Relaxed structures from a DFT study of an O vacancy holding one H in amorphous In-Ga oxide (In:Ga = 2:1)

They can include metastable forms and reference structures, such as a clean host or a free molecule. Learned potentials proposed many of the starting structures, and made any amorphous part.

A periodic cell (Ga24HIn48O107, net moment 1 μB), relaxed in r2SCAN:
180
Lattice="13.2815 0 0 0 13.2815 0 0 0 13.2815" pbc="T T T"
Ga 7.026 12.049 0.14
O 3.286 0.536 0.201
O 8.278 4.89 0.205
In 9.98 6.211 0.249
In 0.304 11.238 0.228
Ga 1.679 1.515 0.341
In 8.586 1.559 0.331
O 5.414 3.878 0.256
In 3.674 11.885 0.32
H 8.673 12.813 0.34
In 4.848 1.859 0.525
Ga 12.704 4.252 0.588
In 3.138 4.867 0.589
In 3.216 8.556 0.593
In 12.02 0.885 0.698
O 0.065 2.526 0.654
O 4.314 6.642 0.729
O 6.841 7.694 0.667
O 0.635 13.212 0.735
O 2.221 10.554 0.889
O 12.05 6.97 1.145
O 2.824 2.855 1.226
O 5.503 12.016 1.185
Ga 6.928 4.309 1.3
O 10.376 1.887 1.391
In 8.462 8.697 1.531
O 7.755 10.785 1.595
O 11.475 12.367 1.706
O 7.566 2.619 1.787
In 12.014 8.841 2.041
O 4.625 9.219 1.973
O 9.588 6.872 2.229
O 11.968 4.4 2.287
O 1.983 8.088 2.343
In 9.552 11.69 2.305
In 5.546 7.329 2.408
O 2.506 5.11 2.529
O 13.244 10.524 2.484
O 5.049 1.435 2.561
O 10.128 9.63 2.592
O 6.604 5.458 2.695
In 5.758 10.745 2.816
In 1.996 10.109 3.001
In 10.74 2.919 3.138
O 8.762 0.141 3.158
In 6.982 1.198 3.228
Ga 2.704 3.282 3.176
In 11.392 6.024 3.402
Ga 2.547 6.699 3.434
O 7.235 8.26 3.383
Ga 12.345 11.953 3.363
O 2.309 1.332 3.467
O 3.602 11.419 3.571
In 3.97 0.159 3.785
In 8.25 6.31 3.763
O 9.657 4.69 3.93
O 4.299 6.911 4.042
O 11.989 7.94 3.98
O 6.168 12.609 3.985
O 12.275 1.721 4.06
O 10.68 11.653 4.211
O 1.211 3.403 4.304
O 4.193 3.721 4.304
O 0.375 12.608 4.441
Ga 0.804 1.444 4.504
O 1.373 6.514 4.831
O 5.789 10.091 4.819
O 6.94 2.459 4.874
In 10.592 9.453 4.913
In 9.604 0.068 5.047
O 9.932 2.213 5.013
O 1.834 9.764 5.035
Ga 7.344 8.916 5.173
O 12.271 5.205 5.274
In 5.081 5.452 5.322
O 9.064 7.816 5.268
Ga 5.159 2.558 5.361
Ga 0.823 4.806 5.375
O 8.209 10.596 5.45
In 8.511 3.722 5.513
O 7.235 5.506 5.529
O 12.609 10.054 5.493
Ga 6.676 11.785 5.549
In 0.32 8.201 5.618
O 4.51 0.903 5.677
In 3.712 10.66 5.657
Ga 0.616 11.322 5.849
Ga 11.809 1.89 5.895
O 11.108 0.277 6.417
O 0.42 1.501 6.363
O 2.271 12.032 6.466
O 8.087 12.879 6.495
O 5.128 3.67 6.84
O 6.819 8.161 6.806
Ga 11.52 5.723 6.874
O 3.789 5.969 6.878
O 11.869 7.572 6.894
O 4.077 9.096 6.881
O 10.319 10.005 6.941
O 5.329 11.697 6.871
O 9.775 5.092 6.979
O 1.33 4.349 7.089
O 11.663 3.175 7.249
In 8.381 6.763 7.186
Ga 8.888 11.094 7.229
O 1.411 7.888 7.446
O 8.366 2.854 7.505
Ga 3.221 7.604 7.451
In 1.425 0.226 7.75
In 4.767 0.275 7.722
O 13.196 11.875 7.76
In 3.26 4.165 7.946
In 5.785 9.603 7.96
O 3.095 1.5 8.106
Ga 10.021 3.423 8.137
Ga 10.994 8.786 8.096
In 8.375 0.765 8.353
O 7.609 10.54 8.414
In 11.517 13.126 8.356
O 6.32 1.441 8.513
In 0.089 3.355 8.499
In 6.522 3.604 8.469
O 12.321 5.482 8.551
O 7.318 5.597 8.608
O 9.684 12.185 8.599
O 9.632 7.69 8.712
O 10.282 1.57 8.977
In 0.119 7.278 8.99
O 4.191 7.674 9.095
O 12.483 9.212 9.101
O 13.113 0.968 9.263
O 4.761 4.532 9.433
O 2 3.35 9.536
In 0.511 10.799 9.526
In 5.793 6.531 9.588
O 5.053 10.459 9.638
O 2.002 12.579 9.7
O 9.925 4.047 9.861
O 2.314 9.921 9.893
O 4.539 13.165 9.908
O 1.714 6.411 10.01
Ga 3.529 11.466 10.146
In 8.3 11.358 10.204
O 7.912 0.069 10.307
In 2.967 1.421 10.257
O 12.684 3.672 10.536
O 6.792 8.352 10.453
O 6.76 3.243 10.63
In 11.334 5.414 10.597
O 9.768 9.937 10.585
In 8.838 8.042 10.681
In 2.866 8.067 10.66
In 6.183 1.068 10.786
In 10.925 2.334 10.879
Ga 0.147 0.308 11.045
O 12.373 7.133 10.959
In 1.417 4.62 11.091
Ga 5.025 4.055 11.343
Ga 5.636 9.823 11.275
In 8.295 4.373 11.441
O 9.417 6.184 11.365
O 13.249 11.737 11.388
O 4.497 2.213 11.499
O 6.107 5.718 11.53
O 1.45 1.445 11.696
O 3.359 4.789 11.85
O 11.801 0.768 11.877
O 9.176 2.492 11.941
O 7.049 10.912 11.935
O 4.112 10.996 11.865
O 4.606 8.394 12.02
In 10.665 10.093 12.436
O 1.828 8.108 12.457
O 11.326 4.775 12.732
Ga 5.693 7.023 12.733
In 0.008 7.27 12.791
O 6.598 0.685 12.93
O 9.554 8.369 12.986
O 0.867 5.222 13.089
O 12.511 9.457 13.257

A periodic cell (Ga24HIn48O107, net moment 1 μB), relaxed in HSE06:
180
Lattice="13.2815 0 0 0 13.2815 0 0 0 13.2815" pbc="T T T"
Ga 6.851 11.954 0.11
O 3.304 0.57 0.214
O 5.487 3.812 0.199
O 8.304 4.904 0.189
In 9.973 6.241 0.239
In 3.556 11.904 0.243
Ga 1.704 1.55 0.328
In 0.252 11.263 0.252
In 8.706 1.481 0.361
H 9.034 12.939 0.387
In 4.894 1.837 0.531
O 0.101 2.563 0.647
Ga 12.708 4.281 0.606
In 3.058 4.882 0.595
In 3.201 8.55 0.625
In 12.06 0.929 0.716
O 4.29 6.619 0.722
O 6.812 7.708 0.658
O 0.661 13.233 0.695
O 2.177 10.558 0.903
O 12.052 7.014 1.127
O 5.353 11.904 1.165
O 2.852 2.872 1.255
Ga 6.972 4.27 1.264
O 10.465 1.961 1.449
In 8.422 8.731 1.507
O 7.753 10.884 1.474
O 7.572 2.557 1.716
O 11.532 12.41 1.723
In 11.954 8.866 2.021
O 4.614 9.162 1.997
O 9.595 6.893 2.222
In 9.567 11.761 2.209
O 12.021 4.453 2.32
In 5.551 7.288 2.396
O 1.998 8.101 2.376
O 5.076 1.396 2.549
O 2.502 5.123 2.548
O 10.076 9.688 2.508
O 13.219 10.509 2.498
O 6.648 5.442 2.641
In 5.648 10.737 2.834
In 1.962 10.114 3.016
O 8.768 0.138 3.181
In 7.004 1.196 3.216
In 10.812 2.966 3.185
Ga 2.733 3.297 3.194
In 11.386 6.061 3.407
O 7.231 8.262 3.355
Ga 12.342 11.945 3.382
O 2.337 1.346 3.517
Ga 2.558 6.709 3.455
O 3.57 11.422 3.616
In 8.256 6.315 3.736
In 3.985 0.161 3.792
O 9.676 4.712 3.94
O 4.322 6.871 4.036
O 11.946 7.981 3.965
O 6.167 12.594 3.957
O 12.322 1.776 4.11
O 10.665 11.639 4.185
O 1.264 3.426 4.35
O 4.237 3.721 4.301
O 0.359 12.602 4.464
Ga 0.839 1.489 4.552
O 6.964 2.467 4.847
O 1.369 6.543 4.841
O 5.774 10.086 4.814
In 10.584 9.475 4.912
In 9.623 0.068 5.042
O 9.955 2.223 5.021
O 1.818 9.766 5.044
Ga 7.341 8.918 5.148
O 9.051 7.829 5.244
O 12.279 5.234 5.283
In 5.089 5.446 5.344
Ga 5.192 2.56 5.362
Ga 0.828 4.837 5.391
In 8.525 3.726 5.507
O 7.24 5.504 5.495
O 12.601 10.051 5.523
O 8.184 10.597 5.458
Ga 6.669 11.782 5.524
In 0.312 8.213 5.64
O 4.553 0.902 5.672
In 3.681 10.653 5.686
Ga 11.824 1.889 5.925
Ga 0.6 11.329 5.867
O 11.115 0.274 6.414
O 0.435 1.496 6.399
O 2.252 12.014 6.498
O 8.102 12.882 6.482
O 5.135 3.661 6.847
O 6.821 8.177 6.785
Ga 11.512 5.737 6.879
O 3.797 5.963 6.887
O 11.858 7.578 6.885
O 4.068 9.087 6.897
O 10.295 10.003 6.931
O 5.325 11.703 6.851
O 9.773 5.101 6.985
O 1.343 4.367 7.098
In 8.36 6.765 7.166
Ga 8.875 11.101 7.224
O 11.671 3.176 7.27
O 8.368 2.866 7.501
Ga 3.213 7.593 7.473
O 1.4 7.858 7.46
In 4.782 0.28 7.717
In 1.421 0.212 7.779
O 13.185 11.87 7.786
In 5.797 9.627 7.915
In 3.272 4.163 7.954
O 3.1 1.472 8.114
Ga 10.02 3.43 8.138
Ga 10.983 8.785 8.079
In 8.378 0.764 8.334
O 7.591 10.568 8.412
In 11.513 13.121 8.352
O 6.336 1.436 8.508
In 0.095 3.399 8.499
In 6.524 3.597 8.484
O 12.314 5.502 8.556
O 7.264 5.608 8.559
O 9.689 12.18 8.592
O 9.601 7.706 8.68
O 10.272 1.563 8.964
In 0.109 7.284 9.012
O 4.13 7.606 9.132
O 12.467 9.207 9.094
O 13.09 0.939 9.284
O 1.999 3.349 9.52
O 4.763 4.487 9.451
In 0.482 10.8 9.549
In 5.761 6.504 9.594
O 4.998 10.393 9.601
O 2.009 12.575 9.701
O 9.953 4.028 9.871
O 2.27 9.913 9.901
O 4.559 13.14 9.877
O 1.667 6.426 10.08
Ga 3.517 11.452 10.114
In 2.998 1.41 10.249
In 8.302 11.356 10.196
O 7.922 0.06 10.279
O 6.771 8.316 10.438
O 12.693 3.681 10.533
O 6.798 3.239 10.634
In 11.342 5.406 10.618
In 8.812 8.014 10.645
O 9.722 9.914 10.598
In 2.836 8.083 10.683
In 6.206 1.03 10.783
In 10.934 2.304 10.855
O 12.344 7.142 10.966
Ga 0.16 0.314 11.06
In 1.423 4.601 11.09
Ga 5.612 9.786 11.229
O 9.412 6.173 11.339
Ga 5.051 4.021 11.383
O 13.258 11.749 11.398
O 4.552 2.157 11.484
In 8.341 4.328 11.461
O 6.056 5.721 11.533
O 1.486 1.443 11.681
O 4.096 11.011 11.829
O 11.834 0.803 11.906
O 3.341 4.669 11.884
O 7.005 10.884 11.88
O 9.232 2.482 11.982
O 4.58 8.4 12.027
In 10.609 10.073 12.443
O 1.821 8.112 12.49
Ga 5.663 7.025 12.731
O 11.34 4.822 12.753
In 13.278 7.282 12.777
O 6.637 0.534 12.943
O 9.513 8.354 12.981
O 0.869 5.239 13.085
O 12.465 9.5 13.255

A periodic cell (Ga24HIn48O107, charge -1), relaxed in r2SCAN:
180
Lattice="13.2815 0 0 0 13.2815 0 0 0 13.2815" pbc="T T T"
O 3.289 0.546 0.18
O 5.421 3.879 0.242
O 8.277 4.885 0.2
In 9.976 6.215 0.247
In 0.255 11.222 0.212
Ga 6.997 12.07 0.151
Ga 1.682 1.519 0.32
In 8.582 1.568 0.331
In 3.643 11.889 0.321
H 8.586 12.878 0.39
In 4.849 1.867 0.518
Ga 12.704 4.263 0.582
In 3.096 4.882 0.575
In 3.213 8.562 0.585
In 12.033 0.904 0.695
O 0.08 2.537 0.652
O 4.305 6.637 0.728
O 6.831 7.681 0.681
O 0.643 13.204 0.675
O 2.195 10.548 0.88
O 2.829 2.861 1.219
O 12.04 6.948 1.167
O 5.473 12.034 1.193
Ga 6.925 4.309 1.296
O 10.383 1.928 1.365
In 8.454 8.691 1.54
O 7.722 10.775 1.615
O 7.565 2.62 1.792
O 11.52 12.478 1.808
In 11.984 8.851 2.027
O 4.624 9.217 1.966
O 9.582 6.854 2.243
In 9.602 11.668 2.212
O 11.988 4.39 2.292
O 1.986 8.088 2.34
In 5.539 7.323 2.409
O 2.501 5.108 2.529
O 13.22 10.534 2.502
O 5.058 1.436 2.556
O 6.6 5.448 2.699
O 10.1 9.6 2.656
In 5.769 10.74 2.805
In 1.972 10.114 2.992
O 8.761 0.095 3.131
In 10.749 2.915 3.135
In 6.996 1.179 3.221
Ga 2.711 3.278 3.167
In 11.398 6.029 3.378
Ga 2.546 6.7 3.429
O 7.227 8.241 3.396
Ga 12.355 11.971 3.414
O 2.312 1.326 3.462
O 3.59 11.419 3.562
In 3.98 0.155 3.772
In 8.249 6.298 3.772
O 9.661 4.676 3.932
O 4.296 6.905 4.043
O 11.999 7.942 3.976
O 6.159 12.607 3.99
O 12.29 1.727 4.068
O 10.679 11.63 4.214
O 1.23 3.396 4.311
O 4.2 3.714 4.295
Ga 0.818 1.446 4.52
O 0.396 12.61 4.486
O 1.373 6.509 4.825
O 5.787 10.087 4.811
O 6.937 2.441 4.871
In 10.589 9.452 4.911
In 9.608 0.034 5.02
O 9.925 2.187 4.995
O 1.837 9.759 5.028
Ga 7.338 8.904 5.182
O 12.273 5.197 5.259
In 5.085 5.442 5.315
O 9.057 7.801 5.285
Ga 5.157 2.549 5.36
Ga 0.824 4.804 5.37
In 8.511 3.706 5.504
O 7.233 5.489 5.531
O 12.612 10.051 5.517
O 8.198 10.581 5.472
Ga 6.679 11.78 5.549
In 0.317 8.196 5.606
In 3.718 10.656 5.641
O 4.495 0.898 5.674
Ga 11.804 1.877 5.892
Ga 0.629 11.305 5.873
O 11.104 0.264 6.409
O 0.423 1.503 6.377
O 2.285 12.007 6.493
O 8.092 12.875 6.485
O 5.118 3.668 6.836
O 6.82 8.158 6.823
Ga 11.524 5.709 6.862
O 3.793 5.975 6.866
O 11.872 7.557 6.889
O 4.088 9.102 6.874
O 10.315 9.986 6.946
O 5.333 11.695 6.869
O 9.778 5.086 6.976
O 1.329 4.352 7.084
O 11.66 3.166 7.238
In 8.399 6.77 7.202
Ga 8.888 11.08 7.24
Ga 3.236 7.611 7.446
O 1.427 7.892 7.424
O 8.365 2.848 7.497
In 4.764 0.269 7.721
In 1.43 0.214 7.756
O 13.199 11.868 7.771
In 3.255 4.2 7.959
In 5.789 9.611 7.967
O 3.093 1.495 8.103
Ga 10.02 3.418 8.13
Ga 11.004 8.771 8.1
In 8.373 0.756 8.342
O 7.608 10.552 8.434
In 11.522 13.125 8.351
O 6.318 1.443 8.499
In 0.093 3.337 8.49
In 6.518 3.607 8.461
O 12.327 5.465 8.536
O 7.328 5.591 8.603
O 9.693 12.183 8.592
O 9.641 7.695 8.74
O 10.282 1.566 8.97
In 0.145 7.254 8.963
O 4.228 7.691 9.081
O 12.506 9.183 9.086
O 13.118 0.971 9.257
O 4.77 4.555 9.428
O 2.001 3.361 9.531
In 0.501 10.785 9.541
In 5.832 6.554 9.597
O 5.049 10.454 9.646
O 2.011 12.578 9.698
O 9.924 4.04 9.854
O 1.782 6.391 9.928
O 2.313 9.915 9.895
O 4.544 13.163 9.905
In 2.969 1.426 10.248
In 8.338 11.358 10.227
Ga 3.527 11.465 10.151
O 7.908 0.066 10.292
O 12.684 3.668 10.525
O 6.822 8.358 10.486
O 6.76 3.249 10.616
In 11.333 5.408 10.591
In 2.884 8.059 10.644
In 8.891 8.084 10.748
O 9.791 9.966 10.672
In 6.182 1.071 10.778
In 10.918 2.334 10.876
O 12.467 7.059 10.937
Ga 0.152 0.313 11.046
In 1.404 4.654 11.074
Ga 5.02 4.064 11.336
Ga 5.647 9.828 11.282
In 8.293 4.377 11.434
O 9.427 6.178 11.352
O 13.266 11.75 11.373
O 4.493 2.227 11.477
O 6.108 5.719 11.532
O 1.451 1.465 11.679
O 3.351 4.793 11.842
O 11.807 0.782 11.873
O 9.16 2.485 11.926
O 7.035 10.937 11.947
O 4.104 10.996 11.872
O 4.613 8.396 12.017
O 1.855 8.052 12.442
In 10.497 10.299 12.648
O 11.317 4.764 12.729
Ga 5.689 7.021 12.736
In 13.265 7.331 12.805
O 6.559 0.704 12.91
O 9.544 8.341 13.008
O 0.863 5.237 13.084
O 12.507 9.42 13.266

A periodic cell (Ga24HIn48O107, charge -1), relaxed in HSE06:
180
Lattice="13.2815 0 0 0 13.2815 0 0 0 13.2815" pbc="T T T"
Ga 6.959 12.05 0.142
O 3.288 0.557 0.217
O 5.455 3.835 0.21
O 8.291 4.88 0.184
In 9.966 6.227 0.242
In 0.262 11.219 0.202
Ga 1.683 1.526 0.312
In 8.624 1.543 0.341
In 3.624 11.899 0.281
H 8.631 12.914 0.396
In 4.865 1.85 0.519
O 0.082 2.543 0.638
Ga 12.703 4.272 0.585
In 3.058 4.889 0.58
In 3.214 8.559 0.612
O 0.633 13.204 0.644
In 12.037 0.912 0.696
O 4.295 6.626 0.725
O 6.826 7.679 0.679
O 2.2 10.561 0.887
O 2.83 2.871 1.234
O 12.049 6.977 1.159
O 5.435 11.99 1.177
Ga 6.943 4.287 1.272
O 10.41 1.943 1.396
In 8.44 8.696 1.54
O 7.714 10.796 1.595
O 7.562 2.589 1.759
O 11.514 12.509 1.83
In 11.961 8.865 2.019
O 4.644 9.192 1.968
O 9.587 6.848 2.24
In 9.602 11.673 2.199
O 12 4.412 2.3
In 5.55 7.301 2.4
O 2.014 8.11 2.366
O 5.074 1.409 2.547
O 2.505 5.12 2.536
O 13.213 10.533 2.5
O 6.631 5.443 2.66
O 10.084 9.604 2.655
In 5.741 10.738 2.802
In 1.958 10.131 2.998
O 8.754 0.078 3.147
In 7.005 1.176 3.217
In 10.78 2.933 3.152
Ga 2.727 3.288 3.176
In 11.396 6.044 3.376
Ga 2.559 6.708 3.439
O 7.23 8.228 3.39
Ga 12.348 11.966 3.414
O 2.331 1.337 3.501
O 3.577 11.425 3.585
In 3.99 0.157 3.777
In 8.252 6.293 3.762
O 9.671 4.683 3.942
O 4.317 6.877 4.033
O 11.989 7.95 3.965
O 6.158 12.602 3.978
O 12.315 1.772 4.097
O 10.676 11.621 4.214
O 1.26 3.415 4.333
O 4.225 3.717 4.293
Ga 0.835 1.476 4.544
O 0.377 12.605 4.491
O 1.377 6.527 4.827
O 5.78 10.087 4.8
O 6.947 2.446 4.854
In 10.597 9.447 4.907
In 9.62 0.037 5.015
O 9.933 2.191 4.99
O 1.832 9.761 5.025
Ga 7.338 8.905 5.17
O 12.282 5.218 5.267
In 5.087 5.439 5.329
O 9.048 7.8 5.28
Ga 5.174 2.554 5.36
Ga 0.829 4.825 5.375
In 8.515 3.705 5.498
O 7.231 5.482 5.508
O 12.616 10.037 5.53
O 8.176 10.583 5.483
Ga 6.675 11.779 5.533
In 0.321 8.198 5.618
In 3.703 10.65 5.648
O 4.522 0.902 5.671
Ga 11.814 1.882 5.907
Ga 0.62 11.307 5.87
O 11.104 0.273 6.406
O 0.43 1.495 6.393
O 2.272 11.995 6.499
O 8.108 12.878 6.478
O 5.116 3.666 6.841
O 6.823 8.178 6.817
Ga 11.521 5.722 6.864
O 3.8 5.982 6.87
O 11.868 7.562 6.882
O 4.082 9.11 6.895
O 10.302 9.981 6.931
O 5.333 11.704 6.856
O 9.779 5.099 6.986
O 1.342 4.363 7.085
In 8.388 6.78 7.196
Ga 8.885 11.085 7.236
O 11.666 3.169 7.252
O 1.423 7.867 7.434
O 8.364 2.865 7.493
Ga 3.237 7.613 7.468
In 4.771 0.28 7.715
In 1.423 0.198 7.765
O 13.192 11.861 7.779
In 5.802 9.648 7.932
In 3.263 4.214 7.964
O 3.085 1.467 8.107
Ga 10.018 3.428 8.128
Ga 11.001 8.772 8.084
In 8.372 0.759 8.325
In 11.519 13.12 8.339
O 7.605 10.573 8.437
O 6.326 1.449 8.489
In 0.096 3.383 8.487
In 6.514 3.611 8.468
O 12.327 5.483 8.538
O 7.286 5.608 8.566
O 9.701 12.178 8.588
O 9.619 7.721 8.725
O 10.27 1.563 8.952
In 0.138 7.262 8.982
O 4.188 7.642 9.115
O 12.499 9.182 9.078
O 13.097 0.937 9.27
O 4.77 4.534 9.436
O 1.996 3.368 9.518
In 0.492 10.785 9.542
In 5.819 6.549 9.61
O 5.025 10.409 9.629
O 2.019 12.562 9.683
O 9.947 4.028 9.86
O 2.288 9.906 9.907
O 4.555 13.151 9.876
O 1.744 6.412 9.988
Ga 3.526 11.454 10.127
In 2.98 1.417 10.234
In 8.342 11.365 10.222
O 7.904 0.064 10.261
O 12.687 3.671 10.52
O 6.818 8.335 10.509
O 6.782 3.256 10.616
In 11.341 5.399 10.612
In 2.869 8.072 10.67
In 8.884 8.075 10.739
O 9.755 9.964 10.707
In 6.187 1.055 10.768
In 10.924 2.307 10.845
O 12.44 7.069 10.945
Ga 0.153 0.306 11.052
In 1.411 4.646 11.075
O 9.422 6.171 11.335
Ga 5.645 9.82 11.267
O 4.513 2.2 11.45
Ga 5.029 4.048 11.355
In 8.327 4.345 11.442
O 13.276 11.746 11.37
O 6.064 5.727 11.536
O 1.475 1.439 11.668
O 4.104 11.015 11.846
O 11.817 0.795 11.882
O 9.201 2.473 11.946
O 3.336 4.722 11.866
O 7.021 10.943 11.924
O 4.601 8.412 12.031
O 1.854 8.055 12.475
O 11.32 4.795 12.744
Ga 5.676 7.034 12.736
In 10.46 10.294 12.675
In 13.255 7.347 12.795
O 6.553 0.655 12.897
O 9.527 8.326 13.019
O 0.858 5.239 13.076
O 12.498 9.44 13.268

A periodic cell (Ga24HIn48O107, charge +1), relaxed in r2SCAN:
180
Lattice="13.2815 0 0 0 13.2815 0 0 0 13.2815" pbc="T T T"
H 6.552 0.368 0.179
O 3.263 0.569 0.198
O 8.302 4.634 0.202
In 10.027 6.193 0.231
O 12.72 9.212 0.172
In 0.232 11.153 0.212
Ga 7.503 11.509 0.236
Ga 1.684 1.606 0.272
In 8.667 2.345 0.39
O 5.347 4.03 0.374
In 3.87 11.954 0.391
In 11.955 0.82 0.493
In 3.3 8.697 0.49
In 4.722 2.035 0.57
Ga 12.678 4.157 0.649
In 3.174 4.96 0.583
O 6.949 7.567 0.636
O 0.025 2.399 0.76
O 4.334 6.733 0.756
O 2.259 10.705 0.861
O 5.848 12.149 0.988
O 2.79 2.927 1.203
O 10.403 1.859 1.381
Ga 6.854 4.42 1.407
O 12.149 6.8 1.368
In 8.589 8.588 1.566
O 11.679 12.34 1.583
O 7.686 10.473 1.834
O 4.704 9.367 1.856
O 7.604 2.818 2.062
In 11.971 8.792 2.066
In 9.595 11.737 2.137
O 9.587 6.757 2.24
O 2.055 8.13 2.242
O 11.982 4.288 2.345
In 5.581 7.463 2.397
O 5.082 1.371 2.509
O 2.526 5.146 2.524
O 13.275 10.495 2.513
O 10.158 9.665 2.655
O 6.539 5.537 2.8
In 5.799 10.866 2.808
In 2.055 10.134 2.909
O 8.785 0.09 3.191
In 7.02 1.169 3.217
In 10.756 2.844 3.191
Ga 2.683 3.33 3.164
Ga 12.405 11.957 3.326
O 2.289 1.373 3.406
In 11.42 5.99 3.374
Ga 2.562 6.764 3.375
O 7.275 8.181 3.444
O 3.648 11.469 3.533
In 3.949 0.214 3.799
In 8.278 6.282 3.831
O 9.652 4.631 3.954
O 4.295 7.006 3.999
O 11.944 7.953 4.031
O 6.168 12.645 4.036
O 12.273 1.655 4.102
O 10.749 11.7 4.131
O 1.215 3.428 4.316
O 4.219 3.692 4.251
O 0.49 12.604 4.358
Ga 0.813 1.481 4.499
O 1.352 6.547 4.742
O 5.822 10.11 4.797
O 6.904 2.372 4.929
In 10.576 9.517 4.897
O 1.918 9.763 4.946
In 9.657 0.004 5.074
O 9.935 2.147 5.054
In 5.105 5.454 5.15
Ga 7.357 8.912 5.189
Ga 0.801 4.859 5.338
O 12.254 5.222 5.259
O 9.083 7.799 5.31
Ga 5.128 2.532 5.383
In 8.486 3.644 5.494
In 0.295 8.204 5.534
O 8.247 10.582 5.498
O 7.217 5.443 5.558
O 12.658 10.089 5.557
In 3.793 10.655 5.641
Ga 0.778 11.24 5.645
Ga 6.729 11.783 5.568
O 4.401 0.907 5.712
Ga 11.809 1.838 5.944
O 0.434 1.509 6.355
O 11.131 0.228 6.511
O 2.227 11.936 6.568
O 8.132 12.852 6.551
O 3.834 6.018 6.732
O 5.05 3.651 6.841
O 6.814 8.163 6.82
O 9.743 5.056 6.942
Ga 11.475 5.704 6.855
O 11.933 7.549 6.9
O 4.137 9.148 6.933
O 5.366 11.692 6.877
O 10.362 10.03 6.959
O 1.272 4.492 7.081
In 8.326 6.704 7.147
O 11.651 3.184 7.244
Ga 3.256 7.638 7.338
O 1.449 7.925 7.339
Ga 8.919 11.102 7.304
O 8.322 2.829 7.526
In 4.708 0.196 7.746
In 1.269 0.161 7.773
In 3.236 4.321 7.867
In 5.852 9.61 8.045
Ga 9.99 3.442 8.119
Ga 10.985 8.736 8.055
O 13.099 11.912 8.113
O 2.977 1.258 8.154
In 8.325 0.741 8.41
In 6.478 3.586 8.415
O 6.234 1.403 8.544
In 0.108 3.331 8.466
O 7.653 10.55 8.501
In 11.489 13.213 8.518
O 12.237 5.514 8.571
O 9.639 7.599 8.617
O 7.314 5.571 8.651
O 9.685 12.193 8.718
In 0.159 7.216 8.783
O 10.221 1.619 8.995
O 3.987 7.521 9.074
O 13.175 1.187 9.247
O 12.394 9.026 9.24
O 2.066 3.404 9.409
O 4.728 4.561 9.383
In 5.705 6.518 9.515
O 4.922 10.454 9.653
In 0.336 10.739 9.732
O 9.951 4.157 9.818
O 2.22 9.994 10.012
O 4.397 13.12 10.008
O 6.678 8.35 10.115
In 2.959 1.485 10.246
O 1.439 6.405 10.167
In 8.411 11.325 10.315
Ga 3.438 11.463 10.346
O 1.704 12.699 10.327
O 7.788 13.278 10.344
In 8.68 7.988 10.447
O 12.688 3.771 10.515
O 6.713 3.258 10.575
In 11.356 5.515 10.614
In 2.762 8.024 10.636
O 9.747 9.754 10.603
In 6.148 1.115 10.794
In 10.963 2.445 10.83
Ga 0.355 0.53 11.15
In 1.419 4.445 11.128
Ga 5.598 9.775 11.225
Ga 4.991 4.104 11.259
In 8.248 4.453 11.277
O 9.338 6.252 11.381
O 12.14 7.272 11.39
O 4.482 2.273 11.501
O 6.134 5.716 11.487
O 12.593 11.01 11.523
O 11.842 0.78 11.663
O 1.489 2.002 11.687
O 9.146 2.519 11.761
O 3.363 4.868 11.826
In 11.358 9.241 11.798
O 4.645 8.305 11.928
O 7.132 10.592 11.913
O 4.122 10.884 11.992
O 1.897 8.027 12.486
Ga 5.701 6.974 12.747
O 11.303 4.678 12.75
O 6.635 1.237 13.013
In 0.164 7.123 13.04
O 0.871 5.08 13.147
O 9.898 8.334 13.184
O 0.596 13.203 13.15
